Relaxed crystal structures

Zr3Be2C4 (R-3m), relaxed in r2SCAN:
{"group": "R-3m", "cell": {"a": 3.275, "c": 32.2}, "sites": [["Zr", "3a", 0, 0, 0], ["Zr", "6c", 0, 0, 0.4186], ["C", "6c", 0, 0, 0.2905], ["C", "6c", 0, 0, 0.1289], ["Be", "6c", 0, 0, 0.1863]]}

Zr2BeC2 (P63/mmc), relaxed in r2SCAN:
{"group": "P6_3/mmc", "cell": {"a": 3.269, "c": 12.423}, "sites": [["Zr", "4f", "1/3", "2/3", 0.1048], ["C", "2a", 0, 0, 0], ["C", "2d", "1/3", "2/3", 0.75], ["Be", "2b", 0, 0, 0.25]]}

Zr4BeC4 (P3m1), relaxed in r2SCAN:
{"group": "P3m1", "cell": {"a": 3.303, "c": 11.663}, "sites": [["Be", "1b", "1/3", "2/3", 0], ["C", "1c", "2/3", "1/3", 0.0105], ["Zr", "1a", 0, 0, 0.1579], ["C", "1b", "1/3", "2/3", 0.2651], ["Zr", "1c", "2/3", "1/3", 0.3869], ["C", "1a", 0, 0, 0.5009], ["Zr", "1b", "1/3", "2/3", 0.6167], ["C", "1c", "2/3", "1/3", 0.7365], ["Zr", "1a", 0, 0, 0.8461]]}

Zr5Be2C5 (R-3m), relaxed in r2SCAN:
{"group": "R-3m", "cell": {"a": 3.286, "c": 45.327}, "sites": [["Zr", "3a", 0, 0, 0], ["Zr", "6c", 0, 0, 0.275], ["Zr", "6c", 0, 0, 0.1952], ["C", "3b", 0, 0, 0.5], ["C", "6c", 0, 0, 0.364], ["C", "6c", 0, 0, 0.0983], ["Be", "6c", 0, 0, 0.4318]]}

Zr2BeC2 (R3m), relaxed in r2SCAN:
{"group": "R3m", "cell": {"a": 3.263, "c": 18.721}, "sites": [["C", "3a", 0, 0, 0], ["Zr", "3a", 0, 0, 0.4022], ["Zr", "3a", 0, 0, 0.5949], ["Be", "3a", 0, 0, 0.1664], ["C", "3a", 0, 0, 0.8282]]}

Zr2BeC2 (P63/mmc), relaxed in r2SCAN:
{"group": "P6_3/mmc", "cell": {"a": 3.252, "c": 12.585}, "sites": [["Zr", "4f", "1/3", "2/3", 0.1051], ["C", "2a", 0, 0, 0], ["Be", "2d", "1/3", "2/3", 0.75], ["C", "2b", 0, 0, 0.25]]}

ZrBeC (P63/mmc), relaxed in r2SCAN:
{"group": "P6_3/mmc", "cell": {"a": 3.195, "c": 14.114}, "sites": [["Zr", "2a", 0, 0, 0], ["Zr", "2b", 0, 0, 0.25], ["C", "4f", "1/3", "2/3", 0.1256], ["Be", "4f", "2/3", "1/3", 0.1256]]}

Zr3Be2C3 (R3m), relaxed in r2SCAN:
{"group": "R3m", "cell": {"a": 3.243, "c": 29.267}, "sites": [["C", "3a", 0, 0, 0], ["Zr", "3a", 0, 0, 0.3773], ["Zr", "3a", 0, 0, 0.4991], ["Zr", "3a", 0, 0, 0.6206], ["Be", "3a", 0, 0, 0.1068], ["Be", "3a", 0, 0, 0.2256], ["C", "3a", 0, 0, 0.7717], ["C", "3a", 0, 0, 0.8903]]}

ZrBeC (P-6m2), relaxed in r2SCAN:
{"group": "P-6m2", "cell": {"a": 3.207, "c": 3.508}, "sites": [["Zr", "1a", 0, 0, 0], ["Be", "1d", "1/3", "2/3", 0.5], ["C", "1f", "2/3", "1/3", 0.5]]}

ZrBeC (P-6m2), relaxed in PBEsol:
{"group": "P-6m2", "cell": {"a": 3.191, "c": 3.464}, "sites": [["Zr", "1a", 0, 0, 0], ["Be", "1d", "1/3", "2/3", 0.5], ["C", "1f", "2/3", "1/3", 0.5]]}

Zr3BeC3 (R3m), relaxed in r2SCAN:
{"group": "R3m", "cell": {"a": 3.291, "c": 26.845}, "sites": [["Zr", "3a", 0, 0, 0], ["C", "3a", 0, 0, 0.7188], ["Zr", "3a", 0, 0, 0.4323], ["C", "3a", 0, 0, 0.1634], ["Be", "3a", 0, 0, 0.8341], ["Zr", "3a", 0, 0, 0.5676], ["C", "3a", 0, 0, 0.2824]]}

Zr4C3O (Pm-3m), relaxed in r2SCAN:
{"group": "Pm-3m", "cell": {"a": 4.675}, "sites": [["Zr", "1a", 0, 0, 0], ["Zr", "3c", 0, 0.5, 0.5], ["C", "3d", 0.5, 0, 0], ["O", "1b", 0.5, 0.5, 0.5]]}

Zr5C4O (C2/m), relaxed in r2SCAN:
{"group": "C2/m", "cell": {"a": 10.996, "b": 3.316, "c": 8.132, "beta": 119.44}, "sites": [["O", "2a", 0, 0, 0], ["C", "4i", 0.2007, 0, 0.805], ["C", "4i", 0.3996, 0, 0.6028], ["Zr", "2c", 0, 0, 0.5], ["Zr", "4i", 0.2031, 0, 0.3064], ["Zr", "4i", 0.3966, 0, 0.107]]}
